Relaxed crystal structures

LiSrAsO4 (Pna21), relaxed in r2SCAN:
{"group": "Pna2_1", "cell": {"a": 10.23, "b": 7.582, "c": 5.069}, "sites": [["Li", "4a", 0.355, 0.4778, 0.2485], ["Sr", "4a", 1.1422, 0.7281, 0.2515], ["As", "4a", 0.104, 0.2262, 0.2395], ["O", "4a", -0.0595, 0.2424, 0.2909], ["O", "4a", 0.1817, 0.4065, 0.3537], ["O", "4a", 0.1619, 1.0445, 0.3924], ["O", "4a", 0.1197, 0.2037, 0.9079]]}
